Relaxed structures from a DFT study of interstitial H near the interface of SiO2 on the polar faces of 4H-SiC

They can include metastable forms and reference structures, such as a clean host or a free molecule. Learned potentials proposed many of the starting structures, and made any amorphous part.

A periodic cell (C91H9O63Si120, charge -1), relaxed in HSE06:
283
Lattice="11.0972 0 0 -0.4268 11.089 0 -0.8096 0.6209 25.9901" pbc="T T T"
C 4.045 4.624 0.516
C 3.153 7.614 0.64
C 7.951 1.037 0.748
C 4.923 1.623 0.662
C 0.955 5.289 0.738
C 6.141 6.853 0.716
C 8.258 9.021 0.717
C 10.837 0.104 0.783
C 1.873 2.372 0.776
C 10.001 3.042 0.807
C 7.019 3.881 0.793
C 9.171 6.057 0.817
C 0.168 8.279 0.819
C 5.292 9.806 0.795
C 2.304 10.551 0.775
Si 3.614 2.887 1.249
Si 2.737 5.841 1.188
Si 5.722 5.119 1.309
Si 4.861 8.076 1.348
Si 7.02 10.317 1.29
Si 1.445 0.652 1.398
Si 6.584 2.166 1.369
Si 0.593 3.569 1.405
Si 8.724 4.31 1.408
Si 7.84 7.311 1.363
Si 1.881 8.808 1.359
Si 9.967 9.49 1.394
Si 4.022 11.033 1.377
Si 9.619 1.356 1.517
Si -0.24 6.574 1.452
C 2.736 5.832 3.136
C 6.581 2.142 3.249
C 3.607 2.888 3.172
C 5.714 5.101 3.205
C 7.862 7.308 3.242
C 4.864 8.062 3.227
C 1.891 8.794 3.241
C 7.021 10.303 3.204
C 1.454 0.658 3.272
C 9.588 1.379 3.347
C 0.604 3.599 3.277
C 8.722 4.347 3.276
C -0.237 6.56 3.3
C 9.984 9.511 3.27
C 4.022 11.026 3.251
Si 2.326 4.114 3.837
Si 4.434 6.33 3.836
Si 6.579 8.561 3.848
Si 6.157 0.421 3.875
Si 3.171 1.168 3.866
Si 0.196 1.886 3.937
Si 8.285 2.624 3.908
Si 5.296 3.377 3.856
Si 10.43 4.833 3.909
Si 7.423 5.584 3.869
Si 1.481 7.061 3.864
Si 9.567 7.793 3.901
Si 3.592 9.297 3.876
Si 0.605 10.015 3.89
Si 8.713 10.742 3.915
C 5.299 3.371 5.749
C 2.326 4.112 5.742
C 4.44 6.331 5.734
C 6.578 8.555 5.741
C 6.157 0.411 5.761
C 3.171 1.161 5.76
C 0.187 1.887 5.805
C 8.284 2.624 5.783
C 10.427 4.838 5.782
C 7.428 5.585 5.754
C 1.476 7.062 5.753
C 9.57 7.796 5.776
C 3.593 9.294 5.763
C 0.609 10.018 5.775
C 8.712 10.749 5.79
Si 1.47 0.656 6.409
Si 9.566 1.391 6.408
Si 6.572 2.132 6.395
Si 3.599 2.88 6.393
Si 0.621 3.617 6.402
Si 8.713 4.352 6.394
Si 5.718 5.098 6.376
Si 2.746 5.833 6.389
Si -0.235 6.567 6.388
Si 7.853 7.315 6.378
Si 4.871 8.057 6.376
Si 1.892 8.787 6.396
Si 9.999 9.521 6.406
Si 7.001 10.27 6.403
Si 4.024 11.017 6.398
C 7.853 7.32 8.248
C 1.469 0.657 8.286
C 9.566 1.393 8.277
C 6.571 2.127 8.273
C 3.6 2.871 8.278
C 0.62 3.616 8.277
C 8.715 4.351 8.264
C 5.716 5.098 8.253
C 2.74 5.832 8.272
C -0.235 6.569 8.259
C 4.871 8.057 8.258
C 1.891 8.785 8.278
C 10.002 9.525 8.278
C 7 10.275 8.281
C 4.024 11.014 8.285
Si 7.861 0.912 8.927
Si 1.897 2.387 8.925
Si 10.008 3.115 8.904
Si 6.992 3.855 8.878
Si 4.012 4.596 8.911
Si 1.035 5.337 8.921
Si 9.142 6.092 8.868
Si 6.148 6.825 8.891
Si 3.175 7.555 8.915
Si 0.182 8.286 8.912
Si 8.285 9.044 8.9
Si 5.297 9.775 8.921
Si 2.321 10.511 8.916
Si -0.673 11.256 8.909
Si 4.875 1.645 8.95
C 6.981 3.85 10.732
C 9.136 6.1 10.721
C 7.869 0.917 10.822
C 1.9 2.387 10.813
C 10.007 3.115 10.778
C 4.005 4.594 10.789
C 1.032 5.33 10.816
C 6.142 6.829 10.766
C 3.178 7.555 10.808
C 0.179 8.272 10.797
C 8.285 9.052 10.769
C 5.299 9.777 10.814
C 2.323 10.507 10.795
C -0.67 11.259 10.785
C 4.88 1.643 10.873
Si 8.685 4.376 11.3
Si 1.468 0.656 11.398
Si 5.732 5.095 11.382
Si 2.744 5.829 11.44
Si -0.279 6.535 11.43
Si 7.853 7.31 11.387
Si 1.886 8.781 11.415
Si 9.999 9.527 11.39
Si 7.012 10.276 11.431
Si 9.583 1.404 11.451
Si 6.612 2.161 11.482
Si 3.592 2.892 11.491
Si 0.605 3.602 11.456
Si 4.886 8.053 11.455
Si 4.017 10.988 11.477
C 8.653 4.4 13.069
C 1.486 0.642 13.249
C 5.714 5.09 13.198
C 7.857 7.335 13.219
C 2.745 5.849 13.332
C -0.303 6.49 13.335
C 1.872 8.774 13.283
C 10.013 9.524 13.253
C 7.007 10.291 13.312
C 9.608 1.397 13.374
C 6.647 2.17 13.417
C 3.588 2.9 13.439
C 0.602 3.581 13.363
C 4.896 8.054 13.384
C 4.019 10.967 13.392
Si 9.549 7.778 13.831
Si 3.166 1.131 13.942
Si 5.354 3.429 13.934
Si 10.254 4.699 13.921
Si 4.504 6.292 13.882
Si 1.399 7.054 13.892
Si 6.645 8.542 13.932
Si 0.612 10.014 13.868
Si 8.731 10.747 13.902
Si 6.166 0.429 13.961
Si 0.238 1.834 13.963
Si 8.447 2.805 13.962
Si 2.261 4.173 14.015
Si 7.425 5.595 14.02
Si 3.547 9.204 14.02
H 1.276 7.137 15.341
C 9.446 3.732 15.401
O 4.694 6.173 15.516
O 9.506 7.931 15.461
O 0.687 10.167 15.515
O 8.736 10.504 15.539
O 6.054 0.408 15.58
O 2.966 0.999 15.574
O 0.436 1.589 15.625
O 5.477 3.612 15.568
O 2.031 4.457 15.64
O 6.955 8.596 15.569
O 3.327 8.937 15.644
H 8.756 4.379 15.936
H 10.086 3.224 16.11
Si 8.458 8.993 16.098
Si 1.547 0.5 16.191
Si 5.257 4.957 16.444
Si 6.206 0.724 17.136
H 10.327 1.536 17.099
Si 2.462 5.123 17.062
O 2.436 6.741 17.084
Si 3.079 8.229 17.094
O 7.431 1.754 17.332
O 3.952 4.605 17.382
O 6.307 5.297 17.628
O 4.87 1.427 17.737
O 8.725 8.932 17.67
O 4.531 8.174 17.791
O 1.227 11.468 17.798
O 6.063 10.392 17.872
O 9.985 1.455 17.995
O 2.09 9.078 18.062
O 1.56 4.576 18.298
Si 8.586 2.124 18.392
O 8.725 3.738 18.53
Si 5.573 9.051 18.636
O 8.949 6.461 18.702
Si 8.383 7.967 18.91
Si 1.487 10.306 18.921
Si 4.561 2.207 19.124
O 6.775 8.056 19.051
Si 5.871 5.03 19.198
O 3.003 2.596 19.285
O 5.499 3.47 19.376
Si 8.681 5.054 19.471
Si 1.902 3.713 19.629
H 4.82 5.914 19.692
O 0.083 10.011 19.659
O 8.137 1.449 19.797
O 4.863 9.541 19.992
O 7.205 5.216 20.108
O 2.519 10.659 20.145
O 0.534 3.023 20.16
O 9.057 8.578 20.234
O 4.973 1.159 20.278
O 9.767 4.843 20.649
Si 4.066 10.762 20.655
Si 10.089 9.673 20.797
O 2.439 4.655 20.869
Si 8.672 1.15 21.279
Si -0.513 3.591 21.268
O 9.238 10.955 21.301
O 9.563 2.436 21.721
O 1.05 6.685 21.765
O -0.253 8.996 22.066
O 7.36 0.932 22.23
Si 1.654 5.232 22.166
O 4.521 10.682 22.213
O 0.414 4.202 22.472
Si 0.187 7.622 22.761
Si 5.622 11.524 23.066
O 9.967 6.777 23.226
O 2.526 5.481 23.51
O 5.216 1.56 23.846
O 1.136 7.911 24.048
O 8.823 4.451 24.133
O 4.11 3.69 24.248
O 9.743 2.023 24.342
O 5.061 5.987 24.329
O 3.92 8.177 24.291
O 6.661 8.24 24.309
O 6.152 10.643 24.302
O 2.619 1.572 24.388
O 2.365 10.107 24.356
O 8.698 10.369 24.364
O -0.013 11.244 24.358
Si 9.583 5.866 24.495
Si 3.666 5.164 24.619
Si 4.073 2.193 24.768
Si 5.302 7.507 24.842
Si 2.424 8.553 24.782
Si 7.299 9.668 24.854
Si 1.487 11.315 24.926
Si 9.618 11.621 24.913
Si 8.785 3.112 25.076
O -0.108 5.659 25.316
O 7.435 2.135 25.363
O 8.543 6.752 25.375
H 0.98 3.002 25.672
H 6.24 4.488 25.69
H -0.663 8.855 25.715
H 4.455 10.438 25.693

A periodic cell (C182H17O126Si240, charge +2, net moment 1 μB), relaxed in HSE06:
565
Lattice="10.6704 11.089 0 -11.524 11.089 0 -0.8096 0.6209 25.9901" pbc="T T T"
C 4.06 4.634 0.519
C 3.629 15.723 0.515
C 3.166 7.625 0.641
C 2.739 18.713 0.642
C 0.969 5.301 0.734
C -4.944 6.863 0.715
C 6.154 6.863 0.721
C -2.826 9.033 0.716
C 8.272 9.031 0.718
C 7.535 12.135 0.745
C -6.588 12.722 0.664
C 4.506 12.723 0.661
C 0.541 16.389 0.741
C 1.888 2.381 0.776
C -1.084 3.051 0.803
C -1.914 6.068 0.814
C 0.18 8.292 0.819
C -5.792 9.817 0.797
C 5.303 9.817 0.796
C -8.779 10.56 0.776
C 2.315 10.562 0.775
C -0.676 11.205 0.784
C 10.424 11.202 0.782
C -3.562 12.136 0.752
C 1.457 13.471 0.78
C -1.512 14.142 0.812
C -4.492 14.98 0.801
C 6.603 14.979 0.79
C -2.341 17.157 0.826
C -0.246 19.377 0.823
Si 2.751 5.852 1.18
Si -7.896 13.987 1.244
Si 3.198 13.987 1.243
Si 2.323 16.94 1.182
Si -6.223 8.086 1.341
Si 4.874 8.086 1.344
Si -4.064 10.328 1.285
Si 7.032 10.326 1.282
Si -5.789 16.219 1.307
Si 5.306 16.218 1.3
Si 0.606 3.58 1.394
Si -2.362 4.32 1.397
Si -0.228 6.585 1.444
Si -3.246 7.322 1.355
Si 1.893 8.82 1.353
Si -1.119 9.502 1.388
Si -7.063 11.043 1.373
Si 4.032 11.044 1.371
Si -10.066 11.751 1.392
Si 1.03 11.752 1.395
Si -4.928 13.265 1.368
Si 6.168 13.265 1.36
Si 0.178 14.669 1.404
Si -2.788 15.409 1.41
Si -3.672 18.411 1.363
Si 1.467 19.907 1.356
Si -1.544 20.589 1.389
Si -1.893 12.456 1.517
Si 9.205 12.454 1.508
Si -0.654 17.673 1.453
C 2.75 5.843 3.135
C 2.32 16.931 3.139
C -3.223 7.32 3.24
C -6.222 8.072 3.226
C 4.877 8.072 3.231
C 1.903 8.806 3.242
C -4.064 10.315 3.207
C 7.032 10.311 3.203
C 6.165 13.24 3.246
C -7.903 13.987 3.174
C 3.19 13.988 3.174
C -5.796 16.2 3.212
C 5.298 16.2 3.203
C -3.649 18.407 3.25
C 1.476 19.892 3.246
C 0.618 3.609 3.272
C -2.364 4.358 3.27
C -0.223 6.572 3.298
C -1.101 9.524 3.272
C -7.062 11.036 3.254
C 4.033 11.037 3.251
C -10.057 11.757 3.271
C 1.039 11.759 3.276
C 9.173 12.477 3.343
C -4.93 13.242 3.256
C 0.189 14.698 3.284
C -2.79 15.446 3.286
C -0.651 17.659 3.309
C -1.526 20.609 3.272
C -1.924 12.479 3.354
Si 2.339 4.126 3.822
Si 4.447 6.34 3.83
Si -4.508 8.572 3.837
Si 6.591 8.571 3.843
Si 4.88 14.477 3.845
Si 1.911 15.214 3.832
Si 4.018 17.43 3.826
Si 0.208 1.896 3.923
Si -0.655 4.844 3.892
Si -3.663 5.595 3.854
Si 1.495 7.072 3.852
Si -1.518 7.805 3.889
Si -7.492 9.307 3.868
Si 3.604 9.308 3.867
Si 0.616 10.026 3.884
Si -2.373 10.753 3.91
Si 8.724 10.751 3.902
Si -5.355 11.52 3.871
Si 5.742 11.518 3.863
Si -8.341 12.268 3.859
Si 2.756 12.269 3.86
Si -0.218 12.986 3.934
Si -3.227 13.723 3.905
Si 7.869 13.723 3.891
Si -6.216 14.477 3.851
Si -1.081 15.933 3.908
Si -4.088 16.684 3.867
Si 1.067 18.16 3.861
Si -1.945 18.892 3.898
Si 0.19 21.115 3.883
C 2.341 4.126 5.735
C -3.659 5.597 5.747
C 4.455 6.34 5.741
C 1.492 7.074 5.749
C -4.51 8.567 5.738
C 6.592 8.562 5.749
C 4.882 14.47 5.747
C 4.022 17.432 5.732
C 0.199 1.898 5.798
C -0.657 4.85 5.772
C -1.515 7.809 5.773
C -7.492 9.304 5.764
C 3.606 9.304 5.763
C 0.619 10.03 5.78
C -2.374 10.761 5.796
C 8.722 10.755 5.783
C -5.355 11.511 5.769
C 5.741 11.506 5.756
C -8.342 12.262 5.762
C 2.755 12.262 5.764
C -0.228 12.988 5.812
C -3.229 13.724 5.794
C 7.867 13.722 5.772
C -6.213 14.47 5.757
C 1.909 15.213 5.75
C -1.085 15.938 5.793
C -4.082 16.684 5.767
C 1.06 18.16 5.763
C -1.941 18.895 5.785
C 0.193 21.119 5.779
Si 0.637 3.629 6.374
Si -2.373 4.362 6.367
Si 2.759 5.844 6.375
Si -0.218 6.578 6.364
Si -3.235 7.327 6.357
Si -6.215 8.066 6.366
Si 4.882 8.068 6.365
Si 1.906 8.798 6.384
Si -1.088 9.531 6.395
Si -4.085 10.277 6.393
Si 7.013 10.279 6.391
Si -7.064 11.025 6.385
Si 4.036 11.027 6.385
Si -10.045 11.758 6.398
Si 1.056 11.756 6.401
Si -1.944 12.491 6.4
Si 9.149 12.486 6.38
Si -4.941 13.232 6.388
Si 6.156 13.227 6.372
Si -7.917 13.981 6.379
Si 3.185 13.981 6.385
Si 0.207 14.716 6.398
Si -2.797 15.451 6.387
Si -5.794 16.196 6.37
Si 5.3 16.2 6.356
Si 2.334 16.932 6.384
Si -0.65 17.666 6.386
Si -3.656 18.414 6.373
Si 1.479 19.887 6.387
Si -1.514 20.623 6.395
C -2.368 4.359 8.247
C -0.214 6.583 8.242
C -3.238 7.333 8.235
C 5.298 16.202 8.241
C 0.642 3.629 8.255
C 2.755 5.843 8.276
C -6.213 8.064 8.264
C 4.883 8.067 8.263
C -9.192 8.797 8.279
C 1.906 8.798 8.277
C -1.087 9.536 8.283
C -4.085 10.279 8.288
C 7.013 10.283 8.285
C -7.065 11.021 8.285
C 4.034 11.022 8.284
C -10.047 11.761 8.291
C 1.054 11.759 8.294
C -1.945 12.495 8.292
C 9.148 12.482 8.254
C -4.943 13.227 8.29
C 6.153 13.217 8.256
C -7.917 13.974 8.28
C 3.185 13.975 8.286
C 0.204 14.715 8.293
C -2.794 15.448 8.281
C -5.792 16.194 8.272
C 2.331 16.931 8.283
C -0.651 17.667 8.279
C -3.654 18.415 8.267
C -1.512 20.628 8.282
Si -1.06 3.108 8.84
Si -1.937 6.115 8.816
Si 6.564 14.948 8.828
Si 1.047 5.346 8.901
Si -4.934 6.831 8.881
Si -7.908 7.567 8.91
Si 3.184 7.567 8.905
Si 0.198 8.299 8.892
Si -2.801 9.042 8.895
Si -5.793 9.781 8.913
Si 5.307 9.789 8.912
Si -8.77 10.523 8.907
Si 2.334 10.522 8.908
Si -11.763 11.272 8.899
Si -0.658 11.262 8.896
Si -3.652 11.998 8.905
Si 7.447 12.013 8.907
Si -6.654 12.739 8.922
Si 4.457 12.742 8.932
Si -9.621 13.491 8.916
Si 1.487 13.488 8.922
Si -1.501 14.216 8.896
Si -4.509 14.954 8.871
Si -7.504 15.694 8.898
Si 3.609 15.697 8.912
Si 0.632 16.437 8.917
Si -2.366 17.182 8.868
Si -5.367 17.929 8.874
Si -0.229 19.396 8.895
Si -3.225 20.146 8.888
C -1.045 3.093 10.701
C -1.936 6.12 10.665
C 6.557 14.937 10.678
C 1.045 5.341 10.811
C -4.933 6.83 10.779
C -7.904 7.569 10.817
C 3.188 7.568 10.814
C 0.194 8.291 10.784
C -2.802 9.041 10.791
C -5.792 9.782 10.82
C 5.308 9.789 10.818
C -8.774 10.525 10.796
C 2.33 10.522 10.799
C -11.766 11.279 10.792
C -0.657 11.264 10.793
C -3.649 12.001 10.82
C 7.452 12.017 10.818
C -9.621 13.499 10.825
C 1.486 13.494 10.825
C -1.498 14.212 10.82
C -4.508 14.948 10.772
C -7.51 15.692 10.807
C 3.615 15.697 10.819
C 0.633 16.433 10.824
C -2.372 17.179 10.767
C -5.368 17.929 10.773
C -0.234 19.391 10.783
C -3.225 20.154 10.787
C -6.665 12.735 10.856
C 4.457 12.738 10.861
Si -2.366 4.353 11.083
Si -2.79 15.451 11.313
Si -5.802 16.195 11.319
Si -3.655 18.431 11.33
Si -1.511 1.43 11.446
Si 0.596 3.621 11.448
Si -5.322 5.092 11.381
Si 2.744 5.85 11.441
Si -0.263 6.558 11.388
Si -3.217 7.291 11.379
Si 4.884 8.076 11.449
Si -9.197 8.801 11.409
Si 1.892 8.8 11.411
Si -1.084 9.526 11.385
Si -4.083 10.258 11.428
Si 7.013 10.298 11.429
Si -10.055 11.765 11.4
Si 1.057 11.762 11.4
Si -1.927 12.477 11.402
Si -4.95 13.222 11.388
Si 6.181 13.258 11.444
Si 2.352 16.935 11.448
Si -0.655 17.667 11.394
Si -1.504 20.644 11.384
Si -6.196 8.055 11.458
Si -7.086 10.985 11.47
Si 4.022 11.003 11.474
Si -7.94 13.987 11.493
Si 3.187 13.989 11.491
Si 0.216 14.713 11.466
C -2.355 4.334 12.806
C -5.789 16.189 13.212
C -5.273 5.08 13.259
C 2.76 5.863 13.348
C -0.289 6.524 13.288
C -3.197 7.26 13.274
C -9.214 8.803 13.284
C 1.871 8.797 13.285
C -1.077 9.538 13.253
C -4.081 10.261 13.318
C 7.014 10.301 13.317
C -10.047 11.768 13.256
C 1.05 11.764 13.256
C -4.956 13.215 13.341
C -2.806 15.444 13.306
C -0.682 17.651 13.268
C -3.644 18.423 13.251
C -1.509 20.652 13.253
C -1.512 1.453 13.422
C 0.561 3.621 13.398
C -6.177 8.053 13.4
C 4.902 8.07 13.391
C -7.091 10.967 13.394
C 4.018 10.984 13.398
C -1.923 12.484 13.417
C 6.201 13.271 13.374
C 3.18 14.002 13.448
C 0.194 14.708 13.388
C 2.374 16.95 13.351
C -7.941 14.013 13.467
Si -4.094 16.707 13.504
Si -3.243 13.7 13.616
Si -0.906 4.787 13.838
Si -3.456 5.428 13.784
Si -1.505 7.795 13.84
Si -1.907 18.921 13.828
Si -2.738 2.881 13.868
Si -6.526 6.296 13.921
Si 4.491 6.335 13.909
Si 1.401 7.078 13.893
Si 0.616 10.041 13.878
Si -10.475 10.051 13.879
Si -2.37 10.709 13.922
Si 8.727 10.785 13.922
Si -6.19 14.505 13.945
Si 1.026 18.177 13.887
Si 0.224 1.872 13.989
Si 2.225 4.201 14.04
Si -4.434 8.502 13.958
Si 6.623 8.584 13.953
Si -7.544 9.204 14.032
Si 3.539 9.23 14.031
Si -5.384 11.454 13.959
Si 5.738 11.538 13.966
Si -8.37 12.228 13.962
Si 2.74 12.238 13.958
Si -0.169 12.964 13.988
Si 4.937 14.506 13.958
Si 1.883 15.277 14.034
Si -1.078 15.956 13.977
C -2.375 4.403 15.126
H 1.254 7.148 15.341
H 0.836 18.223 15.332
O -2.021 19.02 15.45
O -6.28 6.164 15.545
O 4.807 6.161 15.513
O -1.557 7.931 15.467
O -10.434 10.214 15.519
O 0.666 10.213 15.518
O -2.36 10.493 15.549
O 8.731 10.51 15.547
O -5.885 14.77 15.541
O 0.432 1.657 15.645
O 1.959 4.495 15.646
O -4.103 8.552 15.583
O 6.979 8.565 15.568
O -7.775 8.937 15.644
O 3.322 8.936 15.642
O 5.638 11.537 15.578
O -5.457 11.552 15.564
O -8.573 12.109 15.587
O 2.518 12.12 15.583
O -0.006 12.738 15.64
O 5.09 14.721 15.585
O 1.654 15.545 15.646
C -1.303 15.925 15.792
Si -2.607 8.982 16.129
Si -3.052 20.098 16.118
H -2.392 4.442 16.211
Si -10 11.629 16.22
Si 1.104 11.623 16.22
H -1.891 16.668 16.319
H -0.848 15.175 16.425
Si -6.325 16.015 16.499
Si 4.785 16.009 16.521
H -0.696 1.78 17.101
Si 2.401 5.127 17.082
O 2.475 6.739 17.069
Si -8.022 8.246 17.112
Si 3.078 8.248 17.112
Si -5.296 11.837 17.139
Si 5.797 11.843 17.147
H -1.151 12.8 17.08
Si 2.006 16.222 17.091
O 2.02 17.837 17.064
O -4.052 12.856 17.293
O 7.028 12.866 17.32
O -7.642 15.611 17.322
O 3.485 15.681 17.42
O -4.796 5.276 17.648
O -5.261 16.397 17.636
O -2.338 8.937 17.69
O 4.461 12.548 17.742
O -6.623 12.565 17.721
O -2.775 20.021 17.675
O -6.566 8.193 17.789
O 4.538 8.199 17.782
O -5.029 10.401 17.839
O 6.077 10.405 17.85
O -9.874 11.488 17.815
O 1.22 11.484 17.814
O -1.083 1.532 17.948
O -1.505 12.638 17.96
O -9.025 9.093 18.054
O 2.072 9.09 18.053
O 1.531 4.595 18.327
O 1.094 15.67 18.303
Si -2.922 13.247 18.388
Si 8.182 13.244 18.39
O -2.37 3.776 18.503
O -2.83 14.87 18.494
Si -5.517 9.069 18.635
Si 5.579 9.078 18.638
O -2.141 6.476 18.706
O -2.582 17.564 18.688
Si -2.704 7.978 18.938
Si -9.619 10.316 18.939
Si 1.476 10.311 18.94
Si -3.136 19.072 18.932
O -4.315 8.069 19.027
O -4.745 19.161 19.033
Si -6.965 13.311 19.127
Si 4.131 13.308 19.141
Si -5.204 5.034 19.245
Si -5.649 16.139 19.238
O -8.522 13.702 19.262
O 2.571 13.701 19.267
O -6.035 14.584 19.375
O 5.069 14.57 19.401
Si -2.39 5.068 19.484
Si -2.834 16.16 19.477
Si 1.465 14.804 19.644
Si 1.896 3.713 19.656
H -6.253 5.935 19.71
O 0.067 10.013 19.653
H -6.713 17.027 19.696
O -0.353 21.107 19.66
O 7.743 12.549 19.781
O -3.364 12.553 19.776
O -6.221 9.567 19.982
O 4.865 9.563 19.983
O -3.864 5.223 20.13
O -8.574 10.662 20.144
O -4.31 16.332 20.119
O 0.542 3.006 20.182
O 2.515 10.654 20.151
O 0.105 14.104 20.17
O -2.051 8.59 20.263
O -6.551 12.256 20.262
O 4.531 12.254 20.284
O -2.466 19.676 20.25
O -1.297 4.846 20.642
O -1.742 15.936 20.632
Si -7.029 10.774 20.662
Si 4.06 10.768 20.672
Si -1.007 9.685 20.818
Si -1.431 20.775 20.819
O 2.447 4.659 20.877
O 2.009 15.757 20.862
Si -0.502 3.591 21.29
O -1.854 10.975 21.299
O 9.24 10.969 21.304
Si -2.852 12.252 21.277
Si 8.247 12.251 21.281
Si -0.935 14.685 21.281
O -1.543 2.452 21.728
O -1.976 13.546 21.721
O 1.061 6.694 21.766
O 0.627 17.787 21.765
O -0.237 9.01 22.071
O -0.669 20.097 22.075
Si 1.663 5.244 22.18
O -6.575 10.695 22.212
O 4.524 10.68 22.219
O -4.172 12.03 22.206
O 6.925 12.027 22.209
Si 1.233 16.337 22.17
O 0.427 4.209 22.485
O -0.007 15.304 22.474
Si 0.201 7.631 22.767
Si -0.23 18.72 22.771
Si -5.47 11.534 23.067
Si 5.628 11.529 23.069
O -1.117 6.787 23.223
O -1.548 17.875 23.23
O 2.541 5.496 23.515
O 2.111 16.581 23.506
O -6.296 12.662 23.845
O 4.796 12.655 23.844
O -2.264 4.462 24.129
O 1.15 7.92 24.051
O -2.694 15.553 24.137
O 0.721 19.006 24.054
O -7.401 14.79 24.249
O 3.696 14.789 24.245
O -1.342 2.031 24.339
O -6.023 5.996 24.329
O -7.164 8.187 24.29
O -4.422 8.249 24.309
O 3.936 8.188 24.293
O -4.932 10.653 24.296
O 6.169 10.653 24.301
O -1.771 13.125 24.341
O -6.446 17.085 24.334
O -4.847 19.336 24.311
O -8.718 10.117 24.355
O 2.379 10.12 24.356
O -2.387 10.381 24.363
O -11.097 11.253 24.357
O -0.003 11.254 24.357
O -8.892 12.672 24.39
O 2.199 12.675 24.387
O -2.81 21.465 24.364
Si -1.503 5.877 24.492
Si -1.932 16.966 24.501
Si -7.841 16.264 24.621
Si 3.252 16.263 24.615
Si -5.782 7.517 24.838
Si 5.317 7.517 24.842
Si -8.659 8.563 24.781
Si 2.44 8.565 24.78
Si -7.439 13.293 24.767
Si 3.654 13.292 24.763
Si -3.785 9.678 24.85
Si 7.315 9.675 24.852
Si -9.597 11.324 24.923
Si 1.497 11.326 24.922
Si -1.468 11.634 24.91
Si 9.632 11.63 24.909
Si -2.301 3.122 25.069
Si -2.729 14.213 25.077
O -0.097 5.665 25.314
O -0.526 16.753 25.322
O -2.537 6.767 25.374
O -4.077 13.234 25.369
O 7.02 13.232 25.361
O -2.967 17.854 25.385
H 0.998 3.01 25.671
H -0.65 8.87 25.714
H 4.464 10.446 25.694
H -6.629 10.45 25.694
H 0.562 14.102 25.676
H -5.27 15.588 25.696
H 5.823 15.587 25.686
H -1.075 19.949 25.719
